Relaxed surfaces of CeZr3C2N2 (P21/m)

Miller indices refer to the conventional cell with roughly a = 6.7 Å, b = 3.3 Å, c = 9.5 Å, beta = 90.7°. A slab's termination, or an adsorbate's site, needn't be the most stable one. Unless it was free, the lattice is the bulk crystal's, which may come from another functional.

A (210) slab (20 C, 10 Ce, 20 N and 30 Zr atoms), relaxed in PBEsol:
80
Lattice="9.4177 0 0 -0.0769 9.4918 0 0 0 25.2282" pbc="T T F"
Ce 2.385 1.194 7.778
Ce 9.318 8.286 7.767
N 9.279 1.271 7.887
C 2.333 3.59 7.941
C 7.012 3.573 7.932
C -0.045 5.913 7.94
N 6.91 8.327 7.927
N 4.736 1.196 7.958
Zr 6.975 1.302 8.018
Zr 9.359 3.607 8.043
C 4.669 5.946 7.964
N 2.394 8.228 7.975
Zr 4.69 3.622 8.057
Zr 2.344 5.906 8.063
Zr 6.996 5.879 8.073
Zr 4.665 8.221 8.067
N 6.942 1.291 10.105
N 2.41 1.159 10.226
Zr 4.657 1.265 10.245
C -0.017 3.58 10.234
C 4.678 3.56 10.237
C 2.334 5.93 10.249
N 4.581 8.326 10.153
Ce 0.011 1.154 10.276
Zr 2.334 3.585 10.287
Zr 7.036 3.591 10.307
Zr -0.008 5.91 10.304
Zr 4.675 5.872 10.325
C 7.037 5.896 10.256
N 0.05 8.204 10.274
Zr 2.296 8.241 10.268
Ce 7.033 8.311 10.321
N 4.609 1.266 12.474
N 2.267 8.308 12.52
Ce 7.092 1.13 12.613
Zr 2.356 1.229 12.582
C 2.348 3.528 12.603
Zr 0.018 3.575 12.619
Zr 4.696 3.555 12.587
C 7.078 3.551 12.602
C 0.016 5.907 12.625
Zr 2.347 5.861 12.609
C 4.704 5.884 12.626
Zr 7.086 5.88 12.641
Zr 0.008 8.206 12.646
Ce 4.69 8.305 12.615
N 0.097 1.128 12.709
N 7.173 8.169 12.754
Ce 4.749 1.124 14.908
Zr 2.373 3.526 14.925
Zr 7.107 3.564 14.903
Zr 4.746 5.845 14.921
Zr 0.031 5.85 14.941
Zr 0.068 1.194 14.961
N 2.314 1.232 14.954
C 0.031 3.505 14.979
C 4.745 3.539 14.972
C 2.381 5.855 14.994
C 7.104 5.875 14.991
Zr 7.125 8.171 14.983
N -0.045 8.276 15.002
Ce 2.353 8.281 14.952
N 7.201 1.109 15.076
N 4.841 8.144 15.123
Zr 7.117 1.214 17.161
Zr 0.02 3.529 17.165
Zr 4.786 3.556 17.155
Zr 2.424 5.828 17.185
Zr 7.092 5.813 17.171
Zr 4.807 8.133 17.21
N 4.872 1.108 17.301
N 9.389 1.208 17.254
C 2.409 3.522 17.288
C 7.113 3.489 17.264
C 0.032 5.845 17.287
C 4.771 5.863 17.296
N 2.503 8.164 17.341
N 7.046 8.24 17.27
Ce 2.465 1.149 17.461
Ce -0.021 8.242 17.451

A (001) slab (8 C, 4 Ce, 8 N and 12 Zr atoms), relaxed in PBEsol:
32
Lattice="3.3091 0 0 0 6.7002 0 0 0 32.2231" pbc="T T F"
Ce 0.827 0.89 7.766
N 2.482 2.683 7.913
N 2.482 5.795 7.907
Zr 0.827 4.237 8.06
C 0.827 0.89 10.146
Zr 2.482 2.554 10.248
C 0.827 4.24 10.201
Zr 2.482 5.928 10.236
Zr 0.827 0.905 12.521
Zr 0.827 4.23 12.518
C 2.482 5.914 12.521
C 2.482 2.571 12.553
N 0.827 1.014 14.823
Zr 2.482 2.562 14.84
N 0.827 4.115 14.948
Ce 2.482 5.881 14.936
Ce 0.827 0.819 17.287
N 2.482 2.585 17.275
Zr 0.827 4.138 17.383
N 2.482 5.686 17.4
C 0.827 0.787 19.702
Zr 2.482 2.471 19.705
C 0.827 4.13 19.67
Zr 2.482 5.795 19.702
Zr 0.827 0.772 21.987
C 2.482 2.46 22.022
Zr 0.827 4.147 21.975
C 2.482 5.81 22.077
Zr 2.482 2.463 24.163
N 0.827 0.906 24.316
N 0.827 4.017 24.31
Ce 2.482 5.81 24.457

A (21-1) slab (20 C, 10 Ce, 20 N and 30 Zr atoms), relaxed in PBEsol:
80
Lattice="9.4177 0 0 -2.4024 9.7611 0 0 0 26.5785" pbc="T T F"
Ce 0.023 7.572 7.756
N 6.869 7.464 7.933
Zr 4.624 7.439 7.985
N 2.373 7.499 7.997
C -0.025 5.452 8.45
C 4.655 5.41 8.509
Zr 2.328 5.396 8.632
Zr 7.006 5.403 8.606
C 7.011 3.154 9.045
C 2.331 3.179 9.073
Zr -0.07 3.226 9.156
Zr 4.697 3.207 9.181
Ce 2.362 0.901 9.475
N 4.74 0.936 9.649
N -0.141 1.059 9.562
Zr 6.988 1.048 9.665
N 4.583 8.303 9.903
Ce 7.003 8.399 10.01
N 0.071 8.252 10.073
Zr 2.332 8.294 10.082
C 2.337 6.021 10.725
C 7.039 6.012 10.707
Zr -0.01 6.03 10.769
Zr 4.68 5.964 10.812
C 4.68 3.716 11.301
C -0.018 3.758 11.282
Zr 2.334 3.752 11.357
Zr 7.038 3.778 11.355
N 6.944 1.505 11.72
Ce 0.01 1.409 11.918
N 2.414 1.402 11.863
Zr 4.661 1.477 11.853
N 2.264 8.89 12.289
Zr 0.006 8.834 12.408
Ce 4.693 8.894 12.397
N 7.164 8.826 12.53
Zr 2.346 6.534 12.997
C 0.014 6.602 12.984
C 4.705 6.556 13.009
Zr 7.087 6.582 12.996
Zr 0.019 4.326 13.582
C 2.35 4.258 13.594
Zr 4.695 4.278 13.582
C 7.077 4.304 13.57
N 4.618 2.035 14.049
Zr 2.358 2.026 14.171
Ce 7.089 1.966 14.181
N 0.101 1.97 14.29
Zr -2.296 9.383 14.726
N -0.05 9.458 14.716
Ce 2.355 9.451 14.66
N 4.838 9.355 14.859
Zr 0.03 7.108 15.221
Zr 4.744 7.082 15.224
C 2.383 7.102 15.297
C 7.103 7.145 15.278
Zr 2.375 4.83 15.809
Zr 7.102 4.896 15.767
C 0.027 4.839 15.853
C 4.743 4.848 15.871
Zr 0.032 2.566 16.497
N 2.293 2.608 16.505
Ce 4.78 2.461 16.569
N 7.2 2.557 16.676
Zr 7.196 0.051 16.913
N 0.027 0.163 16.929
N 4.908 0.04 17.016
Ce 2.405 0.198 17.104
Zr 2.434 7.635 17.422
Zr 7.086 7.653 17.397
C 0.034 7.681 17.505
C 4.772 7.706 17.533
Zr 0.036 5.464 17.946
Zr 4.776 5.457 17.972
C 2.389 5.408 18.129
C 7.127 5.451 18.069
N -0.009 3.361 18.582
N 4.913 3.396 18.646
Zr 7.158 3.421 18.594
Ce 2.341 3.289 18.822

A (310) slab (24 C, 12 Ce, 24 N and 36 Zr atoms), relaxed in PBEsol:
96
Lattice="9.4921 0 0 0.0763 11.9766 0 0 0 26.2393" pbc="T T F"
Ce 1.227 1.004 7.687
Zr 5.975 0.941 7.927
N 8.293 0.923 7.94
C 3.653 0.957 7.857
N 1.298 10.846 8.311
Zr 3.718 10.814 8.441
C 6.064 10.835 8.352
Zr 8.372 10.815 8.471
C 3.674 8.559 8.769
N 8.435 8.608 8.76
Zr 1.395 8.619 8.857
Zr 5.977 8.576 8.917
Ce 8.37 6.266 9.093
N 1.368 6.411 9.153
C 5.99 6.263 9.262
Zr 3.686 6.329 9.37
Ce 1.266 4.029 9.565
C 3.641 4.044 9.699
N 8.275 3.936 9.758
Zr 5.948 4.028 9.797
N 1.22 1.619 9.996
Zr 3.649 1.685 10.028
C 5.985 1.656 9.992
Zr 8.28 1.712 10.022
N 8.45 11.367 10.477
C 3.675 11.32 10.564
Zr 1.383 11.366 10.561
Zr 5.984 11.307 10.658
N 1.39 9.11 10.889
Zr 3.684 9.029 11.115
C 5.996 8.998 11.063
Ce 8.414 8.989 11.15
C 3.656 6.716 11.533
N 8.281 6.61 11.591
Ce 1.226 6.721 11.571
Zr 5.989 6.7 11.592
N 1.214 4.354 11.96
Zr 3.634 4.397 11.983
C 5.987 4.383 11.955
Zr 8.302 4.391 11.975
Zr 1.289 2.124 12.319
N 8.374 2.137 12.255
C 3.584 2.106 12.366
Zr 5.911 2.088 12.397
N 1.382 11.875 12.704
Zr 3.668 11.79 12.829
C 5.999 11.767 12.882
Ce 8.42 11.763 12.871
Ce 1.225 9.448 13.368
C 3.646 9.443 13.358
Zr 5.976 9.421 13.41
N 8.263 9.336 13.535
Zr 3.658 7.145 13.843
C 5.984 7.128 13.873
Zr 8.279 7.11 13.921
N 1.194 7.097 13.984
Zr 1.267 4.843 14.265
Zr 5.935 4.836 14.256
C 3.581 4.851 14.284
N 8.355 4.88 14.279
Zr 3.579 2.533 14.647
N 1.287 2.624 14.649
C 5.912 2.518 14.706
Ce 8.342 2.513 14.669
Ce 1.154 0.245 15.09
Zr 5.885 0.204 15.124
C 3.573 0.235 15.176
N 8.178 0.124 15.35
Zr 3.661 9.903 15.581
Zr 8.261 9.845 15.678
C 5.97 9.89 15.675
N 1.194 9.843 15.762
Zr 1.289 7.522 16.217
Zr 5.919 7.549 16.211
C 3.584 7.577 16.248
N 8.348 7.614 16.243
Zr 3.621 5.206 16.442
C 5.927 5.19 16.54
N 1.294 5.297 16.481
Ce 8.302 5.204 16.674
Zr 5.883 2.905 16.869
C 3.579 2.97 16.977
N 8.2 2.822 17.086
Ce 1.198 2.968 17.146
Zr 3.591 0.658 17.322
Zr 8.173 0.615 17.383
N 1.133 0.626 17.479
C 5.895 0.675 17.471
Zr 1.272 10.395 17.768
Zr 5.927 10.397 17.798
C 3.581 10.376 17.887
N 8.347 10.365 17.928
N 1.275 8.311 18.299
Zr 3.594 8.293 18.312
C 5.915 8.277 18.383
Ce 8.342 8.23 18.552
